Relaxed structures from a DFT study of the rock-salt TiN(001) / bcc Mo(110) junction

They can include metastable forms and reference structures, such as a clean host or a free molecule. Learned potentials proposed many of the starting structures, and made any amorphous part.

The stack (34 Mo, 25 N and 25 Ti atoms), relaxed in r2SCAN under constraints:
84
Lattice="4.344 0 0 -2.172 10.8041 0 0 0 33" pbc="T T F"
N 0 0 6.5
Ti 2.172 0 6.5
Ti 0 2.161 6.5
N 2.172 2.161 6.5
N 0 4.322 6.5
Ti 2.172 4.322 6.5
Ti 0 6.482 6.5
N 2.172 6.482 6.5
N 0 8.643 6.5
Ti 2.172 8.643 6.5
Ti 0 0 8.595
N 2.172 0 8.595
N 0 2.161 8.595
Ti 2.172 2.161 8.595
Ti 0 4.322 8.595
N 2.172 4.322 8.595
N 0 6.482 8.595
Ti 2.172 6.482 8.595
Ti 0 8.643 8.595
N 2.172 8.643 8.595
Ti 0 2.141 10.657
N 2.172 2.152 10.671
N 0 4.33 10.671
Ti 2.172 4.341 10.657
Ti 0 6.524 10.688
N 2.171 6.499 10.713
N 0 8.643 10.742
Ti 2.172 8.643 10.688
Ti 0 10.763 10.688
N 2.173 10.788 10.713
Ti 2.172 2.146 12.729
N 0 2.154 12.718
Ti 0 4.335 12.729
N 2.172 4.327 12.718
N 0 6.499 12.79
Ti 2.171 6.527 12.826
N 0 10.786 12.791
Ti 2.172 10.759 12.826
Ti 0 8.643 12.915
N 2.172 8.643 12.913
Ti 0 2.205 14.744
Ti 2.172 4.276 14.744
Ti 2.173 0.115 14.841
N 2.172 2.199 14.787
N 0 4.282 14.787
Ti -0.001 6.366 14.84
N 0 0.084 14.887
N 2.171 6.397 14.886
Ti 2.172 8.643 15.093
N 0 8.643 15.21
Mo 2.173 2.403 16.892
Mo -0.001 4.078 16.892
Mo 0 0.629 16.967
Mo 2.171 5.853 16.966
Mo 0 7.376 17.19
Mo 0 9.91 17.191
Mo 0.001 2.458 19.189
Mo 2.171 4.023 19.189
Mo 2.171 0.931 19.259
Mo 0 5.55 19.259
Mo 2.173 7.102 19.312
Mo 2.171 10.184 19.312
Mo 0 8.643 19.418
Mo 0 0.935 21.522
Mo 2.172 2.479 21.502
Mo 0 4.004 21.502
Mo 2.172 5.548 21.522
Mo 0 7.084 21.58
Mo 2.172 8.643 21.586
Mo 0 10.202 21.58
Mo 2.172 0.926 23.812
Mo 0 2.47 23.812
Mo 2.172 4.013 23.812
Mo 0 5.556 23.812
Mo 2.172 7.1 23.812
Mo 0 8.643 23.812
Mo 2.172 10.187 23.812
Mo 0 0.926 26.086
Mo 2.172 2.47 26.086
Mo 0 4.013 26.086
Mo 2.172 5.556 26.086
Mo 0 7.1 26.086
Mo 2.172 8.643 26.086
Mo 0 10.187 26.086

The stack (33 Mo, 25 N and 25 Ti atoms), relaxed in r2SCAN under constraints:
83
Lattice="4.344 0 0 -2.172 10.8041 0 0 0 33" pbc="T T F"
N 0 0 6.5
Ti 2.172 0 6.5
Ti 0 2.161 6.5
N 2.172 2.161 6.5
N 0 4.322 6.5
Ti 2.172 4.322 6.5
Ti 0 6.482 6.5
N 2.172 6.482 6.5
N 0 8.643 6.5
Ti 2.172 8.643 6.5
Ti 0 0 8.595
N 2.172 0 8.595
N 0 2.161 8.595
Ti 2.172 2.161 8.595
Ti 0 4.322 8.595
N 2.172 4.322 8.595
N 0 6.482 8.595
Ti 2.172 6.482 8.595
Ti 0 8.643 8.595
N 2.172 8.643 8.595
N 0 0 10.669
Ti 2.172 0 10.654
Ti 0 2.202 10.668
N 2.171 2.175 10.688
N 0 4.33 10.725
Ti 2.172 4.346 10.709
Ti 0 6.458 10.709
N 2.172 6.474 10.725
N 0.001 8.629 10.688
Ti 2.172 8.602 10.667
Ti 0 0 12.728
N 2.172 0 12.715
N 0 2.174 12.749
N 2.172 8.629 12.749
Ti 2.172 2.189 12.774
Ti 0 8.614 12.774
Ti 0 4.328 12.87
N 2.172 4.331 12.858
N 0 6.473 12.858
Ti 2.172 6.476 12.87
Ti 2.172 0 14.745
N 0 0 14.771
Ti 0 2.097 14.795
N 2.172 2.111 14.802
N 0 8.692 14.803
Ti 2.172 8.707 14.795
Ti 2.171 4.296 14.936
Ti 0 6.508 14.936
N 0 4.299 15.043
N 2.172 6.505 15.043
Mo 0 0 16.849
Mo 2.171 1.836 16.88
Mo 0 8.968 16.881
Mo -0.003 3.468 16.992
Mo 2.174 7.336 16.992
Mo 2.172 0 19.084
Mo -0.001 1.558 19.124
Mo 2.172 9.246 19.124
Mo 2.171 3.142 19.163
Mo -0.001 4.641 19.235
Mo 2.172 6.164 19.236
Mo 0 7.662 19.163
Mo 0 0 21.388
Mo 2.171 1.539 21.396
Mo -0.001 3.076 21.434
Mo 2.172 7.729 21.434
Mo 0 9.265 21.396
Mo 2.172 4.624 21.461
Mo -0.001 6.18 21.461
Mo 2.172 0 23.692
Mo 0 1.544 23.692
Mo 2.172 3.087 23.692
Mo 0 4.63 23.692
Mo 2.172 6.174 23.692
Mo 0 7.717 23.692
Mo 2.172 9.261 23.692
Mo 0 0 25.966
Mo 2.172 1.544 25.966
Mo 0 3.087 25.966
Mo 2.172 4.63 25.966
Mo 0 6.174 25.966
Mo 2.172 7.717 25.966
Mo 0 9.261 25.966

The stack (35 Mo, 25 N and 25 Ti atoms), relaxed in r2SCAN under constraints:
85
Lattice="4.344 0 0 -2.172 10.8041 0 0 0 33" pbc="T T F"
N 0 0 6.5
Ti 2.172 0 6.5
Ti 0 2.161 6.5
N 2.172 2.161 6.5
N 0 4.322 6.5
Ti 2.172 4.322 6.5
Ti 0 6.482 6.5
N 2.172 6.482 6.5
N 0 8.643 6.5
Ti 2.172 8.643 6.5
Ti 0 0 8.595
N 2.172 0 8.595
N 0 2.161 8.595
Ti 2.172 2.161 8.595
Ti 0 4.322 8.595
N 2.172 4.322 8.595
N 0 6.482 8.595
Ti 2.172 6.482 8.595
Ti 0 8.643 8.595
N 2.172 8.643 8.595
N 0 0.012 10.705
Ti 2.172 0.028 10.678
Ti 0 2.165 10.675
N 2.172 2.162 10.719
N 0 4.311 10.715
Ti 2.172 4.293 10.685
Ti 0 6.464 10.666
N 2.172 6.476 10.686
N 0 8.649 10.682
Ti 2.172 8.657 10.663
N 0 6.478 12.741
Ti 0 8.647 12.746
N 2.172 8.649 12.737
Ti 0 0.02 12.804
N 2.172 0.006 12.781
N 0 2.163 12.847
Ti 0 4.299 12.844
N 2.172 4.314 12.8
Ti 2.172 6.473 12.757
Ti 2.172 2.167 12.87
N 2.172 6.529 14.831
Ti 0 6.551 14.785
N 0 8.621 14.823
Ti 2.171 8.617 14.783
Ti 0 10.719 14.845
N 2.172 2.126 14.948
N 0 4.433 14.917
Ti 2.172 4.422 14.871
N 2.172 10.722 14.893
Ti 0 2.084 15.037
Mo 0 5.071 17.036
Mo 2.173 6.747 16.953
Mo -0.001 8.457 16.954
Mo 2.171 10.14 17.027
Mo 2.172 0.828 17.343
Mo 2.172 3.629 17.402
Mo 0 2.221 17.658
Mo -0.001 6.849 19.325
Mo 2.172 8.373 19.319
Mo 2.172 5.316 19.423
Mo 0 9.91 19.402
Mo 0 0.613 19.599
Mo 0 3.802 19.621
Mo 2.172 2.204 19.671
Mo 0 5.328 21.743
Mo 2.172 6.856 21.702
Mo 0 8.368 21.697
Mo 2.172 9.895 21.736
Mo 2.172 0.637 21.796
Mo 0 2.206 21.831
Mo 2.172 3.776 21.809
Mo 0 0.664 24.034
Mo 2.172 2.208 24.034
Mo 0 3.751 24.034
Mo 2.172 5.295 24.034
Mo 0 6.838 24.034
Mo 2.172 8.381 24.034
Mo 0 9.925 24.034
Mo 2.172 0.664 26.308
Mo 0 2.208 26.308
Mo 2.172 3.751 26.308
Mo 0 5.295 26.308
Mo 2.172 6.838 26.308
Mo 0 8.381 26.308
Mo 2.172 9.925 26.308

The stack (33 Mo, 25 N and 25 Ti atoms), relaxed in r2SCAN under constraints:
83
Lattice="4.344 0 0 -2.172 10.8041 0 0 0 33" pbc="T T F"
N 0 0 6.5
Ti 2.172 0 6.5
Ti 0 2.161 6.5
N 2.172 2.161 6.5
N 0 4.322 6.5
Ti 2.172 4.322 6.5
Ti 0 6.482 6.5
N 2.172 6.482 6.5
N 0 8.643 6.5
Ti 2.172 8.643 6.5
Ti 0 0 8.595
N 2.172 0 8.595
N 0 2.161 8.595
Ti 2.172 2.161 8.595
Ti 0 4.322 8.595
N 2.172 4.322 8.595
N 0 6.482 8.595
Ti 2.172 6.482 8.595
Ti 0 8.643 8.595
N 2.172 8.643 8.595
N 0.001 0.01 10.707
Ti 2.174 0.024 10.687
Ti 0.003 2.16 10.685
N 2.175 2.161 10.718
N 0.002 4.311 10.707
Ti 2.174 4.297 10.687
Ti -0.002 6.465 10.662
N 2.169 6.476 10.682
N -0.004 8.649 10.682
Ti 2.169 8.662 10.663
N -0.012 6.472 12.738
N 2.16 8.654 12.737
Ti 0.002 0.021 12.829
N 2.179 0.012 12.808
N 0.009 2.161 12.836
Ti 2.19 2.161 12.834
Ti 0.002 4.301 12.829
N 2.179 4.309 12.807
Ti 2.162 6.465 12.765
Ti -0.01 8.66 12.765
Ti -0.025 6.497 14.776
N 2.137 6.497 14.787
N -0.035 8.628 14.787
Ti 2.147 8.629 14.776
Ti 2.17 0.016 14.892
Ti 0.058 2.16 14.949
Ti 2.17 4.305 14.892
N 0.023 4.357 14.89
N -2.148 10.769 14.892
N 2.185 2.161 14.991
Mo -0.16 4.877 16.934
Mo 2.093 6.647 16.852
Mo -0.079 8.479 16.852
Mo 2.012 10.242 16.934
Mo 2.922 2.165 17.043
Mo 1.927 5.205 19.105
Mo -0.198 6.783 19.095
Mo 1.973 8.338 19.097
Mo -0.246 9.917 19.109
Mo 4.028 0.648 19.194
Mo -0.314 3.673 19.199
Mo 1.811 2.16 19.262
Mo 1.887 0.602 21.438
Mo 1.887 3.717 21.439
Mo -0.262 5.256 21.405
Mo 1.923 6.789 21.375
Mo -0.249 8.333 21.375
Mo 1.91 9.866 21.405
Mo -0.309 2.159 21.461
Mo 4.072 0.615 23.683
Mo 1.9 2.159 23.683
Mo -0.272 3.702 23.683
Mo 1.9 5.246 23.683
Mo -0.272 6.789 23.683
Mo 1.9 8.333 23.683
Mo -0.272 9.876 23.683
Mo 1.9 0.615 25.957
Mo -0.272 2.159 25.957
Mo 1.9 3.702 25.957
Mo -0.272 5.246 25.957
Mo 1.9 6.789 25.957
Mo -0.272 8.333 25.957
Mo 1.9 9.876 25.957

One of the parted halves (25 N and 25 Ti atoms), relaxed in r2SCAN with the first 20 atoms held:
50
Lattice="4.344 0 0 -2.172 10.8041 0 0 0 33" pbc="T T F"
N 0 0 6.5
Ti 2.172 0 6.5
Ti 0 2.161 6.5
N 2.172 2.161 6.5
N 0 4.322 6.5
Ti 2.172 4.322 6.5
Ti 0 6.482 6.5
N 2.172 6.482 6.5
N 0 8.643 6.5
Ti 2.172 8.643 6.5
Ti 0 0 8.595
N 2.172 0 8.595
N 0 2.161 8.595
Ti 2.172 2.161 8.595
Ti 0 4.322 8.595
N 2.172 4.322 8.595
N 0 6.482 8.595
Ti 2.172 6.482 8.595
Ti 0 8.643 8.595
N 2.172 8.643 8.595
N 0 0 10.685
Ti 0 2.161 10.708
N 2.172 2.16 10.685
N 0 4.322 10.685
Ti 2.172 4.322 10.708
Ti 0 6.483 10.708
N 2.172 6.482 10.685
N 0 8.643 10.685
Ti 2.172 8.642 10.708
Ti 0.001 10.803 10.708
Ti 0.001 0.002 12.783
N 2.173 0 12.796
N 0.001 2.16 12.796
Ti 2.173 2.162 12.784
Ti 0 4.319 12.784
N 2.172 4.322 12.796
N 0 6.482 12.796
Ti 2.172 6.482 12.783
Ti 0.001 8.643 12.783
N 2.173 8.644 12.796
Ti 0.001 2.16 14.768
Ti 2.172 4.324 14.768
Ti 0 6.483 14.767
Ti 2.173 8.642 14.767
Ti 0.001 10.802 14.767
N 0 0 14.923
N 2.172 2.16 14.923
N 0 4.321 14.924
N 2.174 6.483 14.924
N 0.001 8.643 14.924

One of the parted halves (35 Mo atoms), relaxed in r2SCAN with the first 14 atoms held:
35
Lattice="4.344 0 0 -2.172 10.8041 0 0 0 33" pbc="T T F"
Mo 2.172 0.926 23.812
Mo 0 2.47 23.812
Mo 2.172 4.013 23.812
Mo 0 5.556 23.812
Mo 2.172 7.1 23.812
Mo 0 8.643 23.812
Mo 2.172 10.187 23.812
Mo 0 0.926 26.086
Mo 2.172 2.47 26.086
Mo 0 4.013 26.086
Mo 2.172 5.556 26.086
Mo 0 7.1 26.086
Mo 2.172 8.643 26.086
Mo 0 10.187 26.086
Mo 0.001 0.928 17.081
Mo 2.173 2.472 17.08
Mo 0.001 4.016 17.081
Mo 2.173 5.559 17.08
Mo 0.001 7.103 17.08
Mo 2.173 8.646 17.081
Mo 0 10.189 17.08
Mo 2.173 0.927 19.27
Mo 0.001 2.471 19.27
Mo 2.173 4.014 19.27
Mo 0.001 5.558 19.27
Mo 2.173 7.101 19.27
Mo 0.001 8.645 19.27
Mo 2.173 10.188 19.27
Mo 0 0.927 21.542
Mo 2.173 2.471 21.542
Mo 0 4.014 21.542
Mo 2.172 5.557 21.542
Mo 0.001 7.101 21.542
Mo 2.172 8.644 21.542
Mo 0 10.188 21.542
